Relaxed crystal structures

Sr2MnOsO6 (C2/c), relaxed in r2SCAN:
{"group": "C2/c", "cell": {"a": 9.489, "b": 5.598, "c": 11.255, "beta": 126.02}, "sites": [["Sr", "8f", 0.2497, 0.0142, 0.3743], ["Mn", "4a", 0, 0, 0], ["Os", "4e", 0, 0.5198, 0.25], ["O", "8f", 0.0248, 0.2817, 0.1405], ["O", "8f", 0.0304, 0.7735, 0.1412], ["O", "8f", 0.2477, 0.0184, 0.0982]]}

Sr2FeOsO6 (P21/c), relaxed in r2SCAN:
{"group": "P2_1/n", "cell": {"a": 5.605, "b": 5.567, "c": 7.797, "beta": 90.02}, "sites": [["Sr", "4e", 0.9985, 0.0062, 0.2499], ["Fe", "2c", 0, 0.5, 0], ["Os", "2b", 0.5, 0, 0], ["O", "4e", 0.0466, 0.4984, 0.2524], ["O", "4e", 0.7369, 0.2554, 0.024], ["O", "4e", 0.2447, 0.2368, 0.9759]]}

SrYFe2O5 (P4/mmm), relaxed in r2SCAN:
{"group": "P4/mmm", "cell": {"a": 3.872, "c": 7.355}, "sites": [["Sr", "1a", 0, 0, 0], ["Y", "1b", 0, 0, 0.5], ["Fe", "2h", 0.5, 0.5, 0.2702], ["O", "1c", 0.5, 0.5, 0], ["O", "4i", 0, 0.5, 0.3062]]}

Sr2MnOsO6 (I4/m), relaxed in r2SCAN:
{"group": "I4/m", "cell": {"a": 5.369, "c": 8.401}, "sites": [["Sr", "4d", 0, 0.5, 0.25], ["Mn", "2a", 0, 0, 0], ["Os", "2b", 0, 0, 0.5], ["O", "4e", 0, 0, 0.2656], ["O", "8h", 0.2024, 0.2904, 0]]}

Sr2MnOsO6 (C2/m), relaxed in r2SCAN:
{"group": "C2/m", "cell": {"a": 9.465, "b": 5.581, "c": 5.638, "beta": 126.18}, "sites": [["Sr", "4i", 0.2497, 0, 0.7487], ["Mn", "2a", 0, 0, 0], ["Os", "2d", 0, 0.5, 0.5], ["O", "4i", 0.2461, 0, 0.1934], ["O", "8j", 0.0281, 0.2536, 0.2829]]}
